Relaxed structures: Fm-3m MgO(100) on R-3m RbErS2(0001)

10 cells of MgO(100) on 6 of RbErS2(0001), with [001] along [1-210]; the film is strained by −0.7% and −4.4% in the plane and +1.7% along its normal. The learned potential PET-MAD placed the film on the substrate, for up to three pairs of terminations. DFT then relaxed up to 6 Å on each side of the interface, with the rest of the substrate held and the rest of the film rigid, and the same atoms of each slab alone.

The interface (18 Er, 90 Mg, 90 O, 18 Rb and 36 S atoms), relaxed in r2SCAN+rVV10:
252
Lattice="-7.9986 0 0 -1.9996 -10.3904 0 0 0 57.6" pbc="T T F"
Rb -8.021 -6.94 7.221
Rb -2.022 -3.477 7.221
Rb -4.022 -0.013 7.221
S -6.006 -8.083 9.284
S -2.001 -8.079 9.305
S -8.005 -4.62 9.284
S -4.001 -4.616 9.305
S -6 -1.152 9.305
S -2.006 -1.156 9.284
Er -8.02 -9.246 10.797
Er -3.989 -9.231 10.763
Er -5.989 -5.767 10.763
Er -2.021 -5.783 10.797
Er -7.989 -2.304 10.763
Er -4.021 -2.319 10.797
S -5.99 -10.382 12.283
S -7.989 -6.919 12.283
S -4.014 -6.933 12.283
S -6.014 -3.469 12.283
S -1.99 -3.455 12.283
S -0.015 -0.006 12.283
Rb -5.999 -8.082 14.602
Rb -2 -8.082 14.602
Rb -7.999 -4.618 14.602
Rb -3.999 -4.618 14.602
Rb -5.999 -1.154 14.602
Rb -2 -1.154 14.602
S -7.999 -9.236 16.945
S -3.999 -9.236 16.945
S -5.999 -5.772 16.945
S -2 -5.772 16.945
S -7.999 -2.309 16.945
S -3.999 -2.309 16.945
Er -7.999 -6.927 18.406
Er -3.999 -6.927 18.406
Er -5.999 -3.463 18.406
Er -2 -3.463 18.406
Er -3.999 0 18.406
Er 0 0 18.406
S -5.999 -8.082 19.866
S -2 -8.082 19.866
S -7.999 -4.618 19.866
S -3.999 -4.618 19.866
S -5.999 -1.154 19.866
S -2 -1.154 19.866
Rb -7.999 -9.236 22.21
Rb -3.999 -9.236 22.21
Rb -5.999 -5.772 22.21
Rb -2 -5.772 22.21
Rb -7.999 -2.309 22.21
Rb -3.999 -2.309 22.21
S -9.992 -10.386 24.569
S -8.014 -6.933 24.571
S -3.994 -6.92 24.569
S -5.994 -3.457 24.571
S -2.017 -3.471 24.573
S -4.016 -0.006 24.572
Er -5.987 -8.07 26.024
Er -2.023 -8.093 26.047
Er -7.987 -4.607 26.025
Er -1.987 -1.145 26.022
Er -4.027 -4.63 26.052
Er -6.024 -1.165 26.052
S -8.002 -9.234 27.508
S -4.003 -9.235 27.492
S -6.008 -5.773 27.498
S -2.006 -5.772 27.506
S -8.007 -2.308 27.496
S -4.004 -2.306 27.508
Rb -5.978 -10.375 29.54
Rb -8.01 -6.923 29.544
Rb -2.001 -3.459 29.542
Mg -9.054 -8.557 33.315
O -7.051 -8.55 33.261
O -3.052 -8.551 33.293
Mg -5.048 -8.545 33.313
O -9.046 -6.474 33.259
Mg -7.046 -6.469 33.332
O -5.052 -6.472 33.295
Mg -3.054 -6.476 33.297
O -7.053 -4.396 33.287
Mg -5.053 -4.395 33.295
O -3.048 -4.393 33.266
Mg -1.049 -4.395 33.333
Mg -7.049 -2.316 33.296
O -5.049 -2.315 33.286
Mg -3.054 -2.316 33.33
O -1.055 -2.319 33.268
O -7.05 -0.239 33.296
Mg -5.057 -0.241 33.331
O -3.055 -0.238 33.257
Mg -1.05 -0.236 33.298
Mg -7.051 -8.551 35.44
O -5.054 -8.552 35.441
Mg -3.052 -8.55 35.432
O -9.048 -8.549 35.441
Mg -9.053 -6.475 35.44
O -7.053 -6.474 35.443
Mg -5.049 -6.471 35.435
O -3.049 -6.471 35.44
Mg -7.048 -4.391 35.437
O -5.05 -4.394 35.442
Mg -3.054 -4.397 35.436
O -1.053 -4.396 35.441
O -7.052 -2.317 35.443
Mg -5.054 -2.32 35.436
O -3.051 -2.316 35.44
Mg -1.05 -2.314 35.436
Mg -7.054 -0.24 35.435
O -5.049 -0.237 35.443
Mg -3.05 -0.236 35.439
O -1.055 -0.24 35.44
Mg -9.051 -8.551 37.579
O -7.051 -8.551 37.578
Mg -5.051 -8.55 37.579
O -3.052 -8.551 37.577
O -9.051 -6.473 37.578
Mg -7.051 -6.472 37.579
O -5.051 -6.473 37.577
Mg -3.052 -6.473 37.578
O -7.051 -4.395 37.578
Mg -5.051 -4.395 37.578
O -3.052 -4.394 37.578
Mg -1.052 -4.394 37.579
Mg -7.051 -2.316 37.578
O -5.051 -2.316 37.577
Mg -3.052 -2.317 37.579
O -1.052 -2.316 37.577
O -7.051 -0.238 37.577
Mg -5.052 -0.239 37.579
O -3.052 -0.238 37.578
Mg -1.052 -0.238 37.578
O -9.051 -8.55 39.715
Mg -7.051 -8.55 39.715
O -5.052 -8.55 39.715
Mg -3.052 -8.55 39.715
Mg -9.051 -6.472 39.715
O -7.051 -6.472 39.715
Mg -5.052 -6.472 39.715
O -3.052 -6.472 39.715
Mg -7.051 -4.394 39.715
O -5.052 -4.394 39.715
Mg -3.052 -4.394 39.715
O -1.052 -4.394 39.715
O -7.051 -2.316 39.715
Mg -5.052 -2.316 39.715
O -3.052 -2.316 39.715
Mg -1.052 -2.316 39.715
Mg -7.051 -0.238 39.715
O -5.052 -0.238 39.715
Mg -3.052 -0.238 39.715
O -1.052 -0.238 39.715
Mg -9.051 -8.55 41.844
O -7.051 -8.55 41.844
Mg -5.052 -8.55 41.844
O -3.052 -8.55 41.844
O -9.051 -6.472 41.844
Mg -7.051 -6.472 41.844
O -5.052 -6.472 41.844
Mg -3.052 -6.472 41.844
O -7.051 -4.394 41.844
Mg -5.052 -4.394 41.844
O -3.052 -4.394 41.844
Mg -1.052 -4.394 41.844
Mg -7.051 -2.316 41.844
O -5.052 -2.316 41.844
Mg -3.052 -2.316 41.844
O -1.052 -2.316 41.844
O -7.051 -0.238 41.844
Mg -5.052 -0.238 41.844
O -3.052 -0.238 41.844
Mg -1.052 -0.238 41.844
O -9.051 -8.55 43.973
Mg -7.051 -8.55 43.973
O -5.052 -8.55 43.973
Mg -3.052 -8.55 43.973
Mg -9.051 -6.472 43.973
O -7.051 -6.472 43.973
Mg -5.052 -6.472 43.973
O -3.052 -6.472 43.973
Mg -7.051 -4.394 43.973
O -5.052 -4.394 43.973
Mg -3.052 -4.394 43.973
O -1.052 -4.394 43.973
O -7.051 -2.316 43.973
Mg -5.052 -2.316 43.973
O -3.052 -2.316 43.973
Mg -1.052 -2.316 43.973
Mg -7.051 -0.238 43.973
O -5.052 -0.238 43.973
Mg -3.052 -0.238 43.973
O -1.052 -0.238 43.973
Mg -9.052 -8.552 46.105
O -7.052 -8.552 46.085
Mg -5.052 -8.552 46.105
O -3.053 -8.552 46.085
O -9.052 -6.474 46.085
Mg -7.052 -6.474 46.105
O -5.053 -6.474 46.085
Mg -3.053 -6.474 46.105
O -7.052 -4.396 46.085
Mg -5.052 -4.396 46.105
O -3.053 -4.396 46.085
Mg -1.053 -4.396 46.105
Mg -7.052 -2.318 46.105
O -5.053 -2.317 46.085
Mg -3.053 -2.318 46.105
O -1.053 -2.317 46.085
O -7.052 -0.239 46.085
Mg -5.052 -0.24 46.105
O -3.053 -0.239 46.085
Mg -1.053 -0.24 46.105
O -9.053 -8.553 48.209
Mg -7.053 -8.552 48.229
O -5.054 -8.553 48.209
Mg -3.054 -8.552 48.229
Mg -9.053 -6.474 48.229
O -7.053 -6.475 48.209
Mg -5.053 -6.474 48.229
O -3.054 -6.475 48.209
Mg -7.053 -4.396 48.229
O -5.054 -4.397 48.209
Mg -3.054 -4.396 48.229
O -1.054 -4.397 48.209
O -7.053 -2.319 48.209
Mg -5.053 -2.318 48.229
O -3.054 -2.319 48.209
Mg -1.054 -2.318 48.229
Mg -7.053 -0.24 48.229
O -5.054 -0.24 48.209
Mg -3.054 -0.24 48.229
O -1.054 -0.24 48.209
Mg -9.052 -8.554 50.349
Mg -5.053 -8.554 50.349
Mg -7.053 -6.476 50.349
Mg -3.053 -6.476 50.349
Mg -5.053 -4.398 50.349
Mg -1.054 -4.398 50.349
Mg -7.053 -2.32 50.349
Mg -3.053 -2.32 50.349
Mg -5.053 -0.242 50.349
Mg -1.054 -0.242 50.349
O -7.053 -8.554 50.361
O -3.053 -8.554 50.361
O -9.052 -6.476 50.361
O -5.053 -6.476 50.361
O -7.053 -4.398 50.361
O -3.053 -4.398 50.361
O -5.053 -2.32 50.361
O -1.054 -2.32 50.361
O -7.053 -0.241 50.361
O -3.053 -0.241 50.361

The strained slab of Fm-3m MgO(100) alone (90 Mg and 90 O atoms), relaxed in r2SCAN+rVV10:
180
Lattice="-7.9986 0 0 -1.9996 -10.3904 0 0 0 30.24" pbc="T T F"
Mg -9.053 -8.548 6.6
O -7.053 -8.548 6.562
Mg -5.053 -8.548 6.6
O -3.054 -8.548 6.562
O -9.053 -6.47 6.562
Mg -7.053 -6.47 6.6
O -5.053 -6.47 6.562
Mg -3.054 -6.47 6.6
O -7.053 -4.392 6.562
Mg -5.053 -4.392 6.6
O -3.054 -4.392 6.562
Mg -1.054 -4.392 6.6
Mg -7.053 -2.314 6.6
O -5.053 -2.314 6.562
Mg -3.054 -2.314 6.6
O -1.054 -2.314 6.562
O -7.053 -0.236 6.562
Mg -5.053 -0.236 6.6
O -3.054 -0.236 6.562
Mg -1.054 -0.236 6.6
O -9.053 -8.548 8.723
Mg -7.053 -8.548 8.717
O -5.053 -8.548 8.723
Mg -3.053 -8.548 8.717
Mg -9.052 -6.47 8.717
O -7.053 -6.47 8.723
Mg -5.053 -6.47 8.717
O -3.054 -6.47 8.723
Mg -7.053 -4.392 8.717
O -5.053 -4.392 8.723
Mg -3.054 -4.392 8.717
O -1.054 -4.392 8.723
O -7.053 -2.314 8.723
Mg -5.053 -2.314 8.717
O -3.054 -2.314 8.723
Mg -1.054 -2.314 8.717
Mg -7.053 -0.236 8.717
O -5.053 -0.236 8.723
Mg -3.054 -0.236 8.717
O -1.054 -0.236 8.723
Mg -9.052 -8.548 10.856
O -7.053 -8.548 10.856
Mg -5.053 -8.548 10.856
O -3.054 -8.548 10.856
O -9.052 -6.47 10.856
Mg -7.053 -6.47 10.856
O -5.053 -6.47 10.856
Mg -3.054 -6.47 10.856
O -7.053 -4.392 10.856
Mg -5.053 -4.392 10.856
O -3.054 -4.392 10.856
Mg -1.054 -4.392 10.856
Mg -7.053 -2.313 10.856
O -5.053 -2.313 10.856
Mg -3.054 -2.313 10.856
O -1.054 -2.313 10.856
O -7.053 -0.235 10.856
Mg -5.053 -0.235 10.856
O -3.054 -0.235 10.856
Mg -1.054 -0.235 10.856
O -9.052 -8.548 12.991
Mg -7.053 -8.548 12.991
O -5.053 -8.548 12.991
Mg -3.053 -8.548 12.991
Mg -9.052 -6.469 12.991
O -7.053 -6.469 12.991
Mg -5.053 -6.469 12.991
O -3.053 -6.469 12.991
Mg -7.053 -4.391 12.991
O -5.053 -4.391 12.991
Mg -3.053 -4.391 12.991
O -1.054 -4.391 12.991
O -7.053 -2.313 12.991
Mg -5.053 -2.313 12.991
O -3.053 -2.313 12.991
Mg -1.054 -2.313 12.991
Mg -7.053 -0.235 12.991
O -5.053 -0.235 12.991
Mg -3.053 -0.235 12.991
O -1.054 -0.235 12.991
Mg -9.052 -8.548 15.12
O -7.053 -8.548 15.12
Mg -5.053 -8.548 15.12
O -3.053 -8.548 15.12
O -9.052 -6.469 15.12
Mg -7.053 -6.469 15.12
O -5.053 -6.469 15.12
Mg -3.053 -6.469 15.12
O -7.053 -4.391 15.12
Mg -5.053 -4.391 15.12
O -3.053 -4.391 15.12
Mg -1.054 -4.391 15.12
Mg -7.053 -2.313 15.12
O -5.053 -2.313 15.12
Mg -3.053 -2.313 15.12
O -1.054 -2.313 15.12
O -7.053 -0.235 15.12
Mg -5.053 -0.235 15.12
O -3.053 -0.235 15.12
Mg -1.054 -0.235 15.12
O -9.052 -8.548 17.249
Mg -7.053 -8.548 17.249
O -5.053 -8.548 17.249
Mg -3.053 -8.548 17.249
Mg -9.052 -6.469 17.249
O -7.053 -6.469 17.249
Mg -5.053 -6.469 17.249
O -3.053 -6.469 17.249
Mg -7.053 -4.391 17.249
O -5.053 -4.391 17.249
Mg -3.053 -4.391 17.249
O -1.054 -4.391 17.249
O -7.053 -2.313 17.249
Mg -5.053 -2.313 17.249
O -3.053 -2.313 17.249
Mg -1.054 -2.313 17.249
Mg -7.053 -0.235 17.249
O -5.053 -0.235 17.249
Mg -3.053 -0.235 17.249
O -1.054 -0.235 17.249
Mg -9.053 -8.549 19.381
O -7.054 -8.549 19.361
Mg -5.054 -8.549 19.381
O -3.054 -8.549 19.361
O -9.053 -6.471 19.361
Mg -7.053 -6.471 19.381
O -5.054 -6.471 19.361
Mg -3.054 -6.471 19.381
O -7.054 -4.393 19.361
Mg -5.054 -4.393 19.381
O -3.054 -4.393 19.361
Mg -1.054 -4.393 19.381
Mg -7.053 -2.315 19.381
O -5.054 -2.314 19.361
Mg -3.054 -2.315 19.381
O -1.055 -2.314 19.361
O -7.054 -0.236 19.361
Mg -5.054 -0.237 19.381
O -3.054 -0.236 19.361
Mg -1.054 -0.237 19.381
O -9.054 -8.55 21.485
O -5.055 -8.55 21.485
Mg -7.054 -8.55 21.505
Mg -3.055 -8.55 21.505
Mg -9.054 -6.471 21.505
O -7.055 -6.472 21.485
Mg -5.055 -6.471 21.505
O -3.055 -6.472 21.485
Mg -7.054 -4.393 21.505
O -5.055 -4.394 21.485
Mg -3.055 -4.393 21.505
O -1.056 -4.394 21.485
O -7.055 -2.316 21.485
Mg -5.055 -2.315 21.505
O -3.055 -2.316 21.485
Mg -1.055 -2.315 21.505
Mg -7.054 -0.237 21.505
O -5.055 -0.238 21.485
Mg -3.055 -0.237 21.505
O -1.056 -0.238 21.485
Mg -9.054 -8.551 23.626
O -7.054 -8.551 23.637
Mg -5.054 -8.551 23.626
O -3.055 -8.551 23.637
O -9.054 -6.473 23.637
Mg -7.054 -6.473 23.626
O -5.054 -6.473 23.637
Mg -3.055 -6.473 23.626
O -7.054 -4.395 23.637
Mg -5.054 -4.395 23.626
O -3.055 -4.395 23.637
Mg -1.055 -4.395 23.626
Mg -7.054 -2.317 23.626
O -5.054 -2.317 23.637
Mg -3.055 -2.317 23.626
O -1.055 -2.317 23.637
O -7.054 -0.239 23.637
Mg -5.054 -0.239 23.626
O -3.055 -0.239 23.637
Mg -1.055 -0.239 23.626
